Relaxed structures from a DFT study of an adlayer of atomic Cu on Cu(111)

They can include metastable forms and reference structures, such as a clean host or a free molecule. Learned potentials proposed many of the starting structures, and made any amorphous part.

A slab (Cu78), relaxed in rev-vdW-DF2 with the first 32 atoms held:
78
Lattice="10.2041 0 0 -5.102 8.837 0 0 0 22.5" pbc="T T F"
Cu 1.276 0.736 6
Cu 3.826 0.736 6
Cu 6.378 0.736 6
Cu 8.929 0.736 6
Cu 0 2.946 6
Cu 2.551 2.946 6
Cu 5.102 2.946 6
Cu 7.653 2.946 6
Cu -1.276 5.155 6
Cu 1.275 5.155 6
Cu 3.826 5.155 6
Cu 6.378 5.155 6
Cu -2.551 7.364 6
Cu 0 7.364 6
Cu 2.551 7.364 6
Cu 5.102 7.364 6
Cu 0 0 8.083
Cu 2.551 0 8.083
Cu 5.102 0 8.083
Cu 7.653 0 8.083
Cu -1.276 2.209 8.083
Cu 1.275 2.209 8.083
Cu 3.826 2.209 8.083
Cu 6.378 2.209 8.083
Cu -2.551 4.418 8.083
Cu 0 4.418 8.083
Cu 2.551 4.418 8.083
Cu 5.102 4.418 8.083
Cu -3.827 6.628 8.083
Cu -1.276 6.628 8.083
Cu 1.276 6.628 8.083
Cu 3.826 6.628 8.083
Cu 3.802 3.693 10.15
Cu -0.024 1.485 10.159
Cu 2.524 1.486 10.151
Cu 5.076 1.488 10.152
Cu 7.632 1.486 10.155
Cu -1.3 3.698 10.159
Cu 1.245 3.694 10.153
Cu 6.356 3.697 10.16
Cu -2.575 5.904 10.159
Cu -0.027 5.904 10.151
Cu 2.525 5.907 10.152
Cu 5.081 5.905 10.155
Cu -3.851 8.117 10.159
Cu -1.306 8.113 10.153
Cu 1.251 8.111 10.15
Cu 3.805 8.115 10.16
Cu 1.218 0.748 12.248
Cu 8.901 0.749 12.245
Cu 3.783 0.761 12.216
Cu 6.34 0.759 12.209
Cu -0.051 2.962 12.225
Cu 2.512 2.965 12.211
Cu 5.068 2.972 12.222
Cu 7.612 2.986 12.246
Cu -1.332 5.166 12.248
Cu 1.233 5.179 12.216
Cu 3.79 5.177 12.209
Cu 6.351 5.167 12.245
Cu -2.602 7.381 12.225
Cu -0.039 7.383 12.212
Cu 2.518 7.391 12.221
Cu 5.061 7.405 12.245
Cu 8.894 2.227 14.239
Cu 6.343 6.643 14.24
Cu 2.535 0.021 14.262
Cu 5.068 0.02 14.299
Cu 7.598 0.017 14.263
Cu 1.252 2.248 14.257
Cu 3.788 2.228 14.293
Cu 6.328 2.209 14.258
Cu -0.015 4.44 14.261
Cu 2.517 4.438 14.299
Cu 5.045 4.434 14.261
Cu 1.238 6.647 14.293
Cu 3.779 6.627 14.258
Cu -1.299 6.666 14.257

A slab (Cu78), relaxed in rev-vdW-DF2 with the first 32 atoms held:
78
Lattice="10.2041 0 0 -5.102 8.837 0 0 0 22.5" pbc="T T F"
Cu 1.276 0.736 6
Cu 3.826 0.736 6
Cu 6.378 0.736 6
Cu 8.929 0.736 6
Cu 0 2.946 6
Cu 2.551 2.946 6
Cu 5.102 2.946 6
Cu 7.653 2.946 6
Cu -1.276 5.155 6
Cu 1.275 5.155 6
Cu 3.826 5.155 6
Cu 6.378 5.155 6
Cu -2.551 7.364 6
Cu 0 7.364 6
Cu 2.551 7.364 6
Cu 5.102 7.364 6
Cu 0 0 8.083
Cu 2.551 0 8.083
Cu 5.102 0 8.083
Cu 7.653 0 8.083
Cu -1.276 2.209 8.083
Cu 1.275 2.209 8.083
Cu 3.826 2.209 8.083
Cu 6.378 2.209 8.083
Cu -2.551 4.418 8.083
Cu 0 4.418 8.083
Cu 2.551 4.418 8.083
Cu 5.102 4.418 8.083
Cu -3.827 6.628 8.083
Cu -1.276 6.628 8.083
Cu 1.276 6.628 8.083
Cu 3.826 6.628 8.083
Cu 2.528 1.49 10.15
Cu 7.63 1.49 10.149
Cu -0.024 1.489 10.151
Cu 5.078 1.49 10.151
Cu -1.298 3.697 10.164
Cu 1.255 3.692 10.155
Cu 3.805 3.696 10.164
Cu 6.357 3.692 10.155
Cu -2.572 5.901 10.157
Cu -0.022 5.901 10.155
Cu 2.53 5.901 10.156
Cu 5.08 5.901 10.155
Cu -3.849 8.112 10.154
Cu -1.299 8.116 10.15
Cu 1.253 8.112 10.153
Cu 3.803 8.116 10.15
Cu 1.234 0.764 12.214
Cu 3.785 0.772 12.223
Cu 6.336 0.762 12.213
Cu 8.887 0.77 12.223
Cu -0.052 2.974 12.245
Cu 5.051 2.974 12.246
Cu 1.236 5.167 12.226
Cu 6.339 5.166 12.226
Cu -2.589 7.389 12.22
Cu -0.046 7.389 12.217
Cu 2.512 7.388 12.219
Cu 5.057 7.389 12.217
Cu 2.528 2.978 12.251
Cu 7.63 2.977 12.25
Cu -1.316 5.161 12.253
Cu 3.787 5.161 12.252
Cu 1.224 3.71 14.247
Cu 6.329 3.71 14.248
Cu -0.041 1.482 14.27
Cu 2.492 1.48 14.269
Cu 5.062 1.481 14.272
Cu 7.595 1.479 14.268
Cu -2.605 5.939 14.271
Cu -0.034 5.941 14.267
Cu 2.497 5.938 14.27
Cu 5.068 5.94 14.268
Cu -3.874 8.131 14.311
Cu -1.321 8.127 14.303
Cu 1.228 8.129 14.31
Cu 3.78 8.127 14.304

A slab (Cu80), relaxed in rev-vdW-DF2 with the first 32 atoms held:
80
Lattice="10.2041 0 0 -5.102 8.837 0 0 0 22.5" pbc="T T F"
Cu 1.276 0.736 6
Cu 3.826 0.736 6
Cu 6.378 0.736 6
Cu 8.929 0.736 6
Cu 0 2.946 6
Cu 2.551 2.946 6
Cu 5.102 2.946 6
Cu 7.653 2.946 6
Cu -1.276 5.155 6
Cu 1.275 5.155 6
Cu 3.826 5.155 6
Cu 6.378 5.155 6
Cu -2.551 7.364 6
Cu 0 7.364 6
Cu 2.551 7.364 6
Cu 5.102 7.364 6
Cu 0 0 8.083
Cu 2.551 0 8.083
Cu 5.102 0 8.083
Cu 7.653 0 8.083
Cu -1.276 2.209 8.083
Cu 1.275 2.209 8.083
Cu 3.826 2.209 8.083
Cu 6.378 2.209 8.083
Cu -2.551 4.418 8.083
Cu 0 4.418 8.083
Cu 2.551 4.418 8.083
Cu 5.102 4.418 8.083
Cu -3.827 6.628 8.083
Cu -1.276 6.628 8.083
Cu 1.276 6.628 8.083
Cu 3.826 6.628 8.083
Cu -0.013 1.482 10.156
Cu 2.538 1.482 10.156
Cu 5.089 1.482 10.156
Cu 7.64 1.482 10.156
Cu -1.289 3.691 10.156
Cu 1.262 3.691 10.156
Cu 3.813 3.691 10.156
Cu 6.364 3.691 10.156
Cu -2.564 5.901 10.156
Cu -0.013 5.901 10.156
Cu 2.538 5.901 10.156
Cu 5.089 5.901 10.156
Cu -3.84 8.11 10.156
Cu -1.289 8.11 10.156
Cu 1.262 8.11 10.156
Cu 3.813 8.11 10.156
Cu 1.249 0.755 12.23
Cu 3.8 0.755 12.23
Cu 6.351 0.755 12.23
Cu 8.902 0.755 12.23
Cu -0.027 2.964 12.23
Cu 2.524 2.965 12.23
Cu 5.075 2.964 12.23
Cu 7.626 2.964 12.23
Cu -1.302 5.174 12.23
Cu 1.249 5.174 12.23
Cu 3.8 5.174 12.23
Cu 6.351 5.173 12.23
Cu -2.578 7.383 12.23
Cu -0.027 7.383 12.23
Cu 2.524 7.383 12.23
Cu 5.075 7.383 12.23
Cu 2.528 0.016 14.3
Cu 5.079 0.016 14.3
Cu 7.631 0.016 14.3
Cu 10.181 0.016 14.301
Cu 1.253 2.226 14.301
Cu 3.804 2.226 14.301
Cu 6.355 2.225 14.3
Cu 8.906 2.225 14.3
Cu -0.023 4.435 14.3
Cu 2.528 4.435 14.3
Cu 5.079 4.435 14.3
Cu 7.63 4.435 14.3
Cu -1.298 6.644 14.3
Cu 1.253 6.644 14.3
Cu 3.804 6.644 14.3
Cu 6.355 6.644 14.3

A slab (Cu80), relaxed in rev-vdW-DF2 with the first 32 atoms held:
80
Lattice="10.2041 0 0 -5.102 8.837 0 0 0 22.5" pbc="T T F"
Cu 1.276 0.736 6
Cu 3.826 0.736 6
Cu 6.378 0.736 6
Cu 8.929 0.736 6
Cu 0 2.946 6
Cu 2.551 2.946 6
Cu 5.102 2.946 6
Cu 7.653 2.946 6
Cu -1.276 5.155 6
Cu 1.275 5.155 6
Cu 3.826 5.155 6
Cu 6.378 5.155 6
Cu -2.551 7.364 6
Cu 0 7.364 6
Cu 2.551 7.364 6
Cu 5.102 7.364 6
Cu 0 0 8.083
Cu 2.551 0 8.083
Cu 5.102 0 8.083
Cu 7.653 0 8.083
Cu -1.276 2.209 8.083
Cu 1.275 2.209 8.083
Cu 3.826 2.209 8.083
Cu 6.378 2.209 8.083
Cu -2.551 4.418 8.083
Cu 0 4.418 8.083
Cu 2.551 4.418 8.083
Cu 5.102 4.418 8.083
Cu -3.827 6.628 8.083
Cu -1.276 6.628 8.083
Cu 1.276 6.628 8.083
Cu 3.826 6.628 8.083
Cu -0.018 1.485 10.155
Cu 2.533 1.485 10.155
Cu 5.084 1.485 10.155
Cu 7.635 1.485 10.155
Cu -1.293 3.694 10.155
Cu 1.258 3.694 10.155
Cu 3.809 3.694 10.155
Cu 6.36 3.694 10.155
Cu -2.569 5.903 10.155
Cu -0.018 5.903 10.155
Cu 2.533 5.903 10.155
Cu 5.084 5.903 10.155
Cu -3.844 8.113 10.155
Cu -1.293 8.113 10.155
Cu 1.258 8.113 10.155
Cu 3.809 8.113 10.155
Cu 1.232 0.765 12.233
Cu 3.783 0.765 12.233
Cu 6.334 0.765 12.233
Cu 8.885 0.765 12.233
Cu -0.043 2.974 12.233
Cu 2.508 2.974 12.234
Cu 5.059 2.974 12.233
Cu 7.61 2.974 12.234
Cu -1.319 5.183 12.233
Cu 1.232 5.183 12.233
Cu 3.783 5.183 12.234
Cu 6.334 5.183 12.234
Cu -2.594 7.392 12.233
Cu -0.043 7.392 12.233
Cu 2.508 7.392 12.233
Cu 5.059 7.392 12.233
Cu -0.051 1.506 14.31
Cu 2.5 1.506 14.31
Cu 5.051 1.506 14.31
Cu 7.602 1.506 14.31
Cu -1.327 3.716 14.31
Cu 1.224 3.716 14.31
Cu 3.775 3.716 14.31
Cu 6.326 3.716 14.31
Cu -2.602 5.925 14.31
Cu -0.051 5.925 14.31
Cu 2.5 5.925 14.31
Cu 5.051 5.925 14.31
Cu -3.878 8.134 14.31
Cu -1.327 8.134 14.31
Cu 1.224 8.134 14.31
Cu 3.775 8.134 14.31

A slab (Cu82), relaxed in rev-vdW-DF2 with the first 32 atoms held:
82
Lattice="10.2041 0 0 -5.102 8.837 0 0 0 22.5" pbc="T T F"
Cu 1.276 0.736 6
Cu 3.826 0.736 6
Cu 6.378 0.736 6
Cu 8.929 0.736 6
Cu 0 2.946 6
Cu 2.551 2.946 6
Cu 5.102 2.946 6
Cu 7.653 2.946 6
Cu -1.276 5.155 6
Cu 1.275 5.155 6
Cu 3.826 5.155 6
Cu 6.378 5.155 6
Cu -2.551 7.364 6
Cu 0 7.364 6
Cu 2.551 7.364 6
Cu 5.102 7.364 6
Cu 0 0 8.083
Cu 2.551 0 8.083
Cu 5.102 0 8.083
Cu 7.653 0 8.083
Cu -1.276 2.209 8.083
Cu 1.275 2.209 8.083
Cu 3.826 2.209 8.083
Cu 6.378 2.209 8.083
Cu -2.551 4.418 8.083
Cu 0 4.418 8.083
Cu 2.551 4.418 8.083
Cu 5.102 4.418 8.083
Cu -3.827 6.628 8.083
Cu -1.276 6.628 8.083
Cu 1.276 6.628 8.083
Cu 3.826 6.628 8.083
Cu -0.045 1.468 10.136
Cu 5.075 1.467 10.149
Cu -1.317 3.706 10.142
Cu 6.377 3.684 10.141
Cu 0.003 5.92 10.147
Cu 5.079 5.872 10.149
Cu 1.249 8.14 10.136
Cu 3.821 8.118 10.143
Cu 2.5 1.501 10.152
Cu 7.627 1.484 10.24
Cu 1.26 3.715 10.172
Cu 3.779 3.691 10.166
Cu -2.562 5.929 10.162
Cu 2.541 5.888 10.172
Cu -3.829 8.088 10.166
Cu -1.328 8.112 10.162
Cu -0.042 2.951 12.111
Cu 5.075 2.973 12.115
Cu 2.51 7.401 12.116
Cu 1.184 0.712 12.171
Cu 3.715 0.778 12.171
Cu -1.247 5.222 12.165
Cu 6.42 5.157 12.172
Cu 5.086 7.306 12.164
Cu -0.047 7.465 12.166
Cu 2.482 2.97 12.345
Cu 3.808 5.147 12.332
Cu 1.257 5.213 12.336
Cu 8.881 0.718 12.36
Cu 6.312 0.795 12.367
Cu 7.653 2.976 12.35
Cu -2.584 7.384 12.949
Cu -0.12 4.133 14.249
Cu 2.263 0.841 14.336
Cu 0.067 1.792 14.272
Cu 4.105 2.289 14.253
Cu 6.038 3.628 14.269
Cu -2.322 5.071 14.319
Cu 5.765 6.013 14.339
Cu -0.462 6.452 14.313
Cu 3.584 6.878 14.25
Cu 1.459 7.887 14.275
Cu -4.709 8.313 14.309
Cu -0.715 8.753 14.329
Cu 8.442 0.366 14.93
Cu 6.237 1.341 14.946
Cu 8.185 2.755 14.911
Cu 1.961 3.162 14.925
Cu 3.901 4.582 14.891
Cu 1.703 5.554 14.898

A slab (Cu82), relaxed in rev-vdW-DF2 with the first 32 atoms held:
82
Lattice="10.2041 0 0 -5.102 8.837 0 0 0 22.5" pbc="T T F"
Cu 1.276 0.736 6
Cu 3.826 0.736 6
Cu 6.378 0.736 6
Cu 8.929 0.736 6
Cu 0 2.946 6
Cu 2.551 2.946 6
Cu 5.102 2.946 6
Cu 7.653 2.946 6
Cu -1.276 5.155 6
Cu 1.275 5.155 6
Cu 3.826 5.155 6
Cu 6.378 5.155 6
Cu -2.551 7.364 6
Cu 0 7.364 6
Cu 2.551 7.364 6
Cu 5.102 7.364 6
Cu 0 0 8.083
Cu 2.551 0 8.083
Cu 5.102 0 8.083
Cu 7.653 0 8.083
Cu -1.276 2.209 8.083
Cu 1.275 2.209 8.083
Cu 3.826 2.209 8.083
Cu 6.378 2.209 8.083
Cu -2.551 4.418 8.083
Cu 0 4.418 8.083
Cu 2.551 4.418 8.083
Cu 5.102 4.418 8.083
Cu -3.827 6.628 8.083
Cu -1.276 6.628 8.083
Cu 1.276 6.628 8.083
Cu 3.826 6.628 8.083
Cu -0.046 1.468 10.136
Cu 5.075 1.467 10.149
Cu -1.317 3.705 10.142
Cu 6.377 3.684 10.14
Cu 0.003 5.92 10.148
Cu 5.078 5.871 10.149
Cu 1.249 8.139 10.137
Cu 3.82 8.117 10.144
Cu 2.5 1.501 10.151
Cu 7.627 1.484 10.241
Cu 1.259 3.714 10.171
Cu 3.779 3.691 10.167
Cu -2.562 5.929 10.162
Cu 2.541 5.887 10.173
Cu -3.83 8.088 10.166
Cu -1.329 8.111 10.163
Cu -0.042 2.952 12.111
Cu 5.077 2.971 12.114
Cu 2.51 7.399 12.118
Cu 1.182 0.712 12.17
Cu 3.714 0.779 12.171
Cu -1.249 5.222 12.165
Cu 6.419 5.157 12.172
Cu 5.083 7.305 12.164
Cu -0.048 7.465 12.167
Cu 2.482 2.97 12.34
Cu 3.809 5.145 12.34
Cu 1.256 5.212 12.335
Cu 8.881 0.718 12.359
Cu 6.312 0.795 12.367
Cu 7.653 2.975 12.353
Cu -2.586 7.386 12.949
Cu -0.126 4.135 14.248
Cu 2.26 0.845 14.334
Cu 0.062 1.796 14.273
Cu 4.101 2.295 14.25
Cu 6.035 3.632 14.269
Cu -2.326 5.075 14.32
Cu 5.762 6.015 14.338
Cu -0.465 6.455 14.315
Cu 3.582 6.879 14.255
Cu 1.455 7.89 14.277
Cu -4.712 8.316 14.308
Cu -0.718 8.757 14.329
Cu 8.437 0.371 14.925
Cu 6.232 1.345 14.945
Cu 8.181 2.76 14.919
Cu 1.958 3.167 14.916
Cu 3.901 4.585 14.908
Cu 1.7 5.556 14.893

A slab (Cu82), relaxed in rev-vdW-DF2 with the first 32 atoms held:
82
Lattice="10.2041 0 0 -5.102 8.837 0 0 0 22.5" pbc="T T F"
Cu 1.276 0.736 6
Cu 3.826 0.736 6
Cu 6.378 0.736 6
Cu 8.929 0.736 6
Cu 0 2.946 6
Cu 2.551 2.946 6
Cu 5.102 2.946 6
Cu 7.653 2.946 6
Cu -1.276 5.155 6
Cu 1.275 5.155 6
Cu 3.826 5.155 6
Cu 6.378 5.155 6
Cu -2.551 7.364 6
Cu 0 7.364 6
Cu 2.551 7.364 6
Cu 5.102 7.364 6
Cu 0 0 8.083
Cu 2.551 0 8.083
Cu 5.102 0 8.083
Cu 7.653 0 8.083
Cu -1.276 2.209 8.083
Cu 1.275 2.209 8.083
Cu 3.826 2.209 8.083
Cu 6.378 2.209 8.083
Cu -2.551 4.418 8.083
Cu 0 4.418 8.083
Cu 2.551 4.418 8.083
Cu 5.102 4.418 8.083
Cu -3.827 6.628 8.083
Cu -1.276 6.628 8.083
Cu 1.276 6.628 8.083
Cu 3.826 6.628 8.083
Cu -0.053 1.465 10.134
Cu 2.525 1.497 10.145
Cu 5.085 1.486 10.128
Cu -1.325 3.704 10.126
Cu 1.263 3.672 10.124
Cu -2.584 5.943 10.143
Cu -0.012 5.922 10.121
Cu 2.558 5.88 10.145
Cu 7.639 1.497 10.232
Cu 3.792 3.697 10.228
Cu 6.371 3.699 10.162
Cu 5.062 5.886 10.165
Cu -3.829 8.108 10.169
Cu -1.3 8.102 10.232
Cu 1.249 8.101 10.15
Cu 3.799 8.128 10.162
Cu -0.08 2.976 12.095
Cu 1.237 5.14 12.11
Cu -1.301 5.23 12.113
Cu 6.319 0.702 12.192
Cu 1.19 0.79 12.159
Cu 3.774 0.831 12.182
Cu 5.142 2.966 12.185
Cu 6.384 5.252 12.196
Cu 2.534 7.309 12.165
Cu 5.083 7.361 12.168
Cu -0.016 7.375 12.339
Cu 8.872 0.722 12.432
Cu 2.489 2.972 12.366
Cu 7.629 3.004 12.384
Cu 3.837 5.14 12.498
Cu -2.591 7.467 12.537
Cu -0.1 4.409 14.132
Cu 2.381 1.107 14.295
Cu 0.156 1.999 14.284
Cu 6.033 4.083 14.286
Cu -2.332 5.529 14.279
Cu 1.899 5.745 14.337
Cu 3.846 7.06 14.288
Cu 1.651 8.128 14.296
Cu -4.516 8.433 14.281
Cu 4.565 0.176 14.382
Cu 6.453 1.699 14.392
Cu 4.184 2.596 14.381
Cu -0.278 6.689 14.814
Cu 8.261 3.122 14.881
Cu 1.995 3.434 14.905
Cu 8.598 0.61 14.997
Cu 3.968 4.855 15.191
Cu -2.43 7.718 15.204

A slab (Cu83), relaxed in rev-vdW-DF2 with the first 32 atoms held:
83
Lattice="10.2041 0 0 -5.102 8.837 0 0 0 22.5" pbc="T T F"
Cu 1.276 0.736 6
Cu 3.826 0.736 6
Cu 6.378 0.736 6
Cu 8.929 0.736 6
Cu 0 2.946 6
Cu 2.551 2.946 6
Cu 5.102 2.946 6
Cu 7.653 2.946 6
Cu -1.276 5.155 6
Cu 1.275 5.155 6
Cu 3.826 5.155 6
Cu 6.378 5.155 6
Cu -2.551 7.364 6
Cu 0 7.364 6
Cu 2.551 7.364 6
Cu 5.102 7.364 6
Cu 0 0 8.083
Cu 2.551 0 8.083
Cu 5.102 0 8.083
Cu 7.653 0 8.083
Cu -1.276 2.209 8.083
Cu 1.275 2.209 8.083
Cu 3.826 2.209 8.083
Cu 6.378 2.209 8.083
Cu -2.551 4.418 8.083
Cu 0 4.418 8.083
Cu 2.551 4.418 8.083
Cu 5.102 4.418 8.083
Cu -3.827 6.628 8.083
Cu -1.276 6.628 8.083
Cu 1.276 6.628 8.083
Cu 3.826 6.628 8.083
Cu -0.05 1.461 10.136
Cu 5.08 1.482 10.129
Cu -1.323 3.692 10.119
Cu 1.271 3.67 10.122
Cu -2.579 5.938 10.136
Cu -0.008 5.923 10.117
Cu 2.568 5.889 10.142
Cu 2.529 1.496 10.153
Cu 7.641 1.49 10.234
Cu 3.798 3.7 10.232
Cu 6.372 3.689 10.155
Cu 5.068 5.892 10.171
Cu -3.83 8.106 10.174
Cu -1.297 8.098 10.239
Cu 1.244 8.097 10.151
Cu 3.801 8.13 10.171
Cu -0.066 2.973 12.092
Cu 1.257 5.142 12.092
Cu -1.282 5.203 12.089
Cu 6.308 0.696 12.184
Cu 1.197 0.799 12.166
Cu 3.767 0.814 12.198
Cu 5.144 2.953 12.192
Cu 6.403 5.202 12.168
Cu 2.514 7.327 12.172
Cu 5.069 7.382 12.189
Cu 2.505 2.983 12.382
Cu 7.646 2.983 12.388
Cu -0.033 7.354 12.395
Cu 8.868 0.726 12.478
Cu 3.841 5.163 12.48
Cu -2.6 7.434 12.483
Cu -0.036 4.444 14.117
Cu 2.372 1.172 14.306
Cu 0.151 2.094 14.323
Cu 6.13 3.996 14.308
Cu -2.164 5.456 14.315
Cu 1.904 5.785 14.316
Cu 5.875 6.314 14.348
Cu 3.732 7.225 14.35
Cu 1.596 8.168 14.309
Cu -4.611 8.627 14.328
Cu 4.531 0.196 14.422
Cu 6.47 1.688 14.387
Cu 4.205 2.615 14.4
Cu 8.303 3.13 14.966
Cu 2.034 3.487 14.959
Cu -0.241 6.718 14.97
Cu 8.553 0.695 15.101
Cu 4.018 4.917 15.1
Cu -2.474 7.717 15.101

A slab (Cu83), relaxed in rev-vdW-DF2 with the first 32 atoms held:
83
Lattice="10.2041 0 0 -5.102 8.837 0 0 0 22.5" pbc="T T F"
Cu 1.276 0.736 6
Cu 3.826 0.736 6
Cu 6.378 0.736 6
Cu 8.929 0.736 6
Cu 0 2.946 6
Cu 2.551 2.946 6
Cu 5.102 2.946 6
Cu 7.653 2.946 6
Cu -1.276 5.155 6
Cu 1.275 5.155 6
Cu 3.826 5.155 6
Cu 6.378 5.155 6
Cu -2.551 7.364 6
Cu 0 7.364 6
Cu 2.551 7.364 6
Cu 5.102 7.364 6
Cu 0 0 8.083
Cu 2.551 0 8.083
Cu 5.102 0 8.083
Cu 7.653 0 8.083
Cu -1.276 2.209 8.083
Cu 1.275 2.209 8.083
Cu 3.826 2.209 8.083
Cu 6.378 2.209 8.083
Cu -2.551 4.418 8.083
Cu 0 4.418 8.083
Cu 2.551 4.418 8.083
Cu 5.102 4.418 8.083
Cu -3.827 6.628 8.083
Cu -1.276 6.628 8.083
Cu 1.276 6.628 8.083
Cu 3.826 6.628 8.083
Cu 5.104 1.47 10.14
Cu -1.298 3.717 10.138
Cu 6.356 3.692 10.085
Cu 5.058 5.89 10.136
Cu 7.644 1.445 10.193
Cu -0.041 1.468 10.158
Cu 2.524 1.511 10.159
Cu 1.252 3.681 10.181
Cu 3.764 3.702 10.189
Cu -2.546 5.933 10.19
Cu -0.035 5.906 10.158
Cu 2.53 5.891 10.166
Cu -3.823 8.105 10.162
Cu -1.31 8.122 10.175
Cu 1.264 8.118 10.16
Cu 3.816 8.117 10.174
Cu 5.077 2.993 12.108
Cu 7.591 2.958 12.109
Cu 6.366 5.154 12.107
Cu 1.245 0.763 12.181
Cu 3.801 0.82 12.169
Cu -0.093 2.94 12.169
Cu 1.192 5.183 12.19
Cu 5.121 7.341 12.165
Cu -0.012 7.427 12.179
Cu 2.544 7.353 12.192
Cu 6.351 0.772 12.38
Cu -1.323 5.17 12.378
Cu 3.798 5.164 12.373
Cu 8.913 0.717 12.467
Cu 2.478 2.98 12.471
Cu -2.559 7.415 12.467
Cu 6.348 3.701 14.153
Cu 2.58 0.916 14.342
Cu 0.44 1.833 14.346
Cu 4.405 2.359 14.326
Cu 8.48 2.688 14.328
Cu 0.181 4.152 14.296
Cu 6.162 6.054 14.329
Cu 3.939 6.966 14.294
Cu -4.386 8.356 14.324
Cu -0.381 8.812 14.293
Cu 2.104 5.527 14.412
Cu -0.153 6.46 14.401
Cu 1.783 7.941 14.429
Cu 6.555 1.418 14.955
Cu 4.273 4.659 14.958
Cu -1.986 5.018 14.967
Cu 8.788 0.424 15.085
Cu 2.292 3.226 15.094
Cu -2.239 7.452 15.088
